Relaxed structures from a DFT study of atomic Cl adsorbed on bare anatase TiO2(001)

They can include metastable forms and reference structures, such as a clean host or a free molecule. Learned potentials proposed many of the starting structures, and made any amorphous part.

A slab (1 Cl, 72 O and 36 Ti atoms, net moment 1 μB), relaxed in r2SCAN+rVV10 with the first 54 atoms held:
109
Lattice="11.3252 0 0 0 11.3252 0 0 0 25" pbc="T T F"
O 3.769 2.027 5
O 7.544 2.027 5
O 11.319 2.027 5
O 3.769 5.802 5
O 7.544 5.802 5
O 11.319 5.802 5
O 3.769 9.577 5
O 7.544 9.577 5
O 11.319 9.577 5
Ti 3.769 3.681 5.552
Ti 7.544 3.681 5.552
Ti 11.319 3.681 5.552
Ti 3.769 7.456 5.552
Ti 7.544 7.456 5.552
Ti 11.319 7.456 5.552
Ti 3.769 11.231 5.552
Ti 7.544 11.231 5.552
Ti 11.319 11.231 5.552
O 1.882 0.134 5.915
O 5.657 0.134 5.915
O 9.432 0.134 5.915
O 1.882 3.909 5.915
O 5.657 3.909 5.915
O 9.432 3.909 5.915
O 1.882 7.684 5.915
O 5.657 7.684 5.915
O 9.432 7.684 5.915
O 3.769 3.637 7.476
O 7.544 3.637 7.476
O 11.319 3.637 7.476
O 3.769 7.412 7.476
O 7.544 7.412 7.476
O 11.319 7.412 7.476
O 3.769 11.187 7.476
O 7.544 11.187 7.476
O 11.319 11.187 7.476
Ti 1.881 3.761 7.87
Ti 5.657 3.761 7.87
Ti 9.432 3.761 7.87
Ti 1.881 7.536 7.87
Ti 5.657 7.536 7.87
Ti 9.432 7.536 7.87
Ti 1.881 11.311 7.87
Ti 5.657 11.311 7.87
Ti 9.432 11.311 7.87
O 1.881 1.839 8.29
O 5.657 1.839 8.29
O 9.432 1.839 8.29
O 1.881 5.614 8.29
O 5.657 5.614 8.29
O 9.432 5.614 8.29
O 1.881 9.389 8.29
O 5.657 9.389 8.29
O 9.432 9.389 8.29
O 1.857 7.509 9.848
O 5.712 7.509 9.844
O 2.032 11.261 9.824
O 1.827 3.74 9.868
O 5.739 3.748 9.852
O 9.448 3.738 9.882
O 9.415 7.517 9.853
O 5.491 11.284 9.878
O 9.448 11.271 9.874
Ti 1.835 5.573 10.231
Ti 5.706 5.635 10.247
Ti 9.443 5.611 10.246
Ti 1.9 9.374 10.218
Ti 1.823 1.783 10.279
Ti 5.625 1.863 10.272
Ti 5.625 9.406 10.271
Ti 9.446 9.427 10.262
Ti 9.564 1.857 10.403
O 0.077 1.8 10.519
O 3.772 5.639 10.61
O 11.305 5.686 10.628
O 7.45 1.732 10.7
O 3.774 2.218 10.724
O 7.57 5.577 10.682
O 3.761 9.192 10.685
O 0.025 9.359 10.692
O 7.534 9.373 10.689
O 2.198 1.196 12.243
O 9.374 1.887 12.214
O 1.856 5.69 12.2
O 5.657 5.772 12.206
O 1.921 9.709 12.207
O 9.468 5.739 12.273
O 5.618 9.42 12.257
O 9.467 9.514 12.26
O 5.565 1.821 12.383
Ti 3.776 5.705 12.485
Ti 7.605 1.683 12.588
Ti 3.842 2.285 12.621
Ti 7.555 5.559 12.607
Ti 11.319 5.963 12.581
Ti 7.542 9.332 12.605
Ti 3.821 9.062 12.672
Ti 11.282 9.345 12.659
O 7.513 3.893 13.084
O 3.758 3.987 13.129
O 7.535 11.303 13.113
O 7.566 7.654 13.151
O 3.695 7.386 13.264
O 0.097 7.679 13.255
Ti 2.029 11.224 13.551
O 0.024 4.589 13.774
O 0.366 10.648 13.922
O 3.519 10.249 13.999
Cl 3.063 1.633 14.902

A slab (1 Cl, 72 O and 36 Ti atoms, net moment 1 μB), relaxed in r2SCAN+rVV10 with the first 54 atoms held:
109
Lattice="11.3252 0 0 0 11.3252 0 0 0 25" pbc="T T F"
O 3.769 2.027 5
O 7.544 2.027 5
O 11.319 2.027 5
O 3.769 5.802 5
O 7.544 5.802 5
O 11.319 5.802 5
O 3.769 9.577 5
O 7.544 9.577 5
O 11.319 9.577 5
Ti 3.769 3.681 5.552
Ti 7.544 3.681 5.552
Ti 11.319 3.681 5.552
Ti 3.769 7.456 5.552
Ti 7.544 7.456 5.552
Ti 11.319 7.456 5.552
Ti 3.769 11.231 5.552
Ti 7.544 11.231 5.552
Ti 11.319 11.231 5.552
O 1.882 0.134 5.915
O 5.657 0.134 5.915
O 9.432 0.134 5.915
O 1.882 3.909 5.915
O 5.657 3.909 5.915
O 9.432 3.909 5.915
O 1.882 7.684 5.915
O 5.657 7.684 5.915
O 9.432 7.684 5.915
O 3.769 3.637 7.476
O 7.544 3.637 7.476
O 11.319 3.637 7.476
O 3.769 7.412 7.476
O 7.544 7.412 7.476
O 11.319 7.412 7.476
O 3.769 11.187 7.476
O 7.544 11.187 7.476
O 11.319 11.187 7.476
Ti 1.881 3.761 7.87
Ti 5.657 3.761 7.87
Ti 9.432 3.761 7.87
Ti 1.881 7.536 7.87
Ti 5.657 7.536 7.87
Ti 9.432 7.536 7.87
Ti 1.881 11.311 7.87
Ti 5.657 11.311 7.87
Ti 9.432 11.311 7.87
O 1.881 1.839 8.29
O 5.657 1.839 8.29
O 9.432 1.839 8.29
O 1.881 5.614 8.29
O 5.657 5.614 8.29
O 9.432 5.614 8.29
O 1.881 9.389 8.29
O 5.657 9.389 8.29
O 9.432 9.389 8.29
O 1.917 11.277 9.849
O 9.396 11.277 9.849
O 1.822 3.726 9.87
O 5.657 3.726 9.86
O 9.491 3.726 9.87
O 1.881 7.506 9.856
O 5.657 7.497 9.86
O 9.433 7.506 9.857
O 5.656 11.283 9.859
Ti 1.861 1.863 10.271
Ti 5.656 1.878 10.287
Ti 9.452 1.863 10.271
Ti 1.837 5.635 10.296
Ti 5.657 5.648 10.293
Ti 9.478 5.635 10.296
Ti 1.912 9.409 10.251
Ti 5.657 9.426 10.269
Ti 9.402 9.409 10.251
O 11.319 9.374 10.631
O 11.319 1.672 10.669
O 3.756 1.78 10.681
O 7.558 1.78 10.681
O 3.76 5.514 10.683
O 7.555 5.514 10.683
O 11.32 5.64 10.71
O 3.78 9.297 10.66
O 7.534 9.297 10.66
O 1.831 1.956 12.24
O 5.656 1.991 12.239
O 9.482 1.955 12.24
O 1.868 5.813 12.249
O 5.657 5.777 12.25
O 9.447 5.811 12.249
O 1.885 9.558 12.2
O 5.657 9.582 12.228
O 9.429 9.559 12.2
Ti 11.319 9.494 12.516
Ti 11.319 1.568 12.646
Ti 3.758 1.792 12.598
Ti 7.555 1.792 12.598
Ti 3.754 5.547 12.591
Ti 7.56 5.546 12.591
Ti 3.777 9.349 12.594
Ti 7.537 9.349 12.594
Ti 11.32 6.099 12.757
O 3.755 0.133 13.142
O 7.558 0.133 13.142
O 3.743 3.877 13.111
O 7.571 3.876 13.111
O 3.771 7.702 13.135
O 7.543 7.702 13.134
O 11.32 11.243 13.233
O 11.318 7.841 13.262
O 11.322 5.267 14.308
Cl 11.315 2.939 14.508

A slab (72 O and 36 Ti atoms), relaxed in r2SCAN+rVV10 with the first 54 atoms held:
108
Lattice="11.3252 0 0 0 11.3252 0 0 0 25" pbc="T T F"
O 3.769 2.027 5
O 7.544 2.027 5
O 11.319 2.027 5
O 3.769 5.802 5
O 7.544 5.802 5
O 11.319 5.802 5
O 3.769 9.577 5
O 7.544 9.577 5
O 11.319 9.577 5
Ti 3.769 3.681 5.552
Ti 7.544 3.681 5.552
Ti 11.319 3.681 5.552
Ti 3.769 7.456 5.552
Ti 7.544 7.456 5.552
Ti 11.319 7.456 5.552
Ti 3.769 11.231 5.552
Ti 7.544 11.231 5.552
Ti 11.319 11.231 5.552
O 1.882 0.134 5.915
O 5.657 0.134 5.915
O 9.432 0.134 5.915
O 1.882 3.909 5.915
O 5.657 3.909 5.915
O 9.432 3.909 5.915
O 1.882 7.684 5.915
O 5.657 7.684 5.915
O 9.432 7.684 5.915
O 3.769 3.637 7.476
O 7.544 3.637 7.476
O 11.319 3.637 7.476
O 3.769 7.412 7.476
O 7.544 7.412 7.476
O 11.319 7.412 7.476
O 3.769 11.187 7.476
O 7.544 11.187 7.476
O 11.319 11.187 7.476
Ti 1.881 3.761 7.87
Ti 5.657 3.761 7.87
Ti 9.432 3.761 7.87
Ti 1.881 7.536 7.87
Ti 5.657 7.536 7.87
Ti 9.432 7.536 7.87
Ti 1.881 11.311 7.87
Ti 5.657 11.311 7.87
Ti 9.432 11.311 7.87
O 1.881 1.839 8.29
O 5.657 1.839 8.29
O 9.432 1.839 8.29
O 1.881 5.614 8.29
O 5.657 5.614 8.29
O 9.432 5.614 8.29
O 1.881 9.389 8.29
O 5.657 9.389 8.29
O 9.432 9.389 8.29
O 1.874 3.742 9.834
O 1.848 7.519 9.846
O 2.042 11.276 9.834
O 5.614 3.705 9.874
O 9.489 3.712 9.876
O 5.711 7.513 9.854
O 9.459 7.525 9.86
O 5.464 11.282 9.879
O 9.515 11.269 9.873
Ti 1.829 1.856 10.144
Ti 1.912 9.395 10.225
Ti 5.691 1.844 10.299
Ti 1.808 5.62 10.266
Ti 5.699 5.628 10.261
Ti 9.49 5.614 10.288
Ti 5.629 9.398 10.279
Ti 9.481 9.419 10.281
Ti 9.641 1.861 10.397
O 7.557 5.485 10.641
O 3.783 5.609 10.616
O 11.323 5.554 10.637
O 7.469 1.722 10.654
O 0.156 1.778 10.675
O 3.752 9.163 10.741
O 0.08 9.361 10.746
O 7.538 9.391 10.687
O 3.591 2.058 10.913
O 9.398 1.891 12.188
O 1.903 5.744 12.181
O 5.677 5.756 12.197
O 9.419 5.812 12.211
O 5.63 1.857 12.348
O 5.62 9.504 12.283
O 9.471 9.519 12.265
O 1.986 9.838 12.297
Ti 3.764 5.687 12.494
Ti 7.641 1.713 12.595
Ti 7.574 5.509 12.569
Ti 7.559 9.351 12.615
Ti 3.91 2.337 12.685
Ti 3.878 9.053 12.739
Ti 11.272 9.31 12.741
Ti 11.322 5.842 12.778
O 7.562 0.029 13.149
O 7.539 3.837 13.065
O 7.541 7.691 13.134
O 3.797 4.021 13.266
O 3.777 7.382 13.259
O 0.121 7.696 13.31
O 2.613 1.301 13.444
Ti 2.062 10.943 13.814
O 0.01 4.772 13.993
O 0.354 10.476 14.14
O 3.523 10.015 14.287
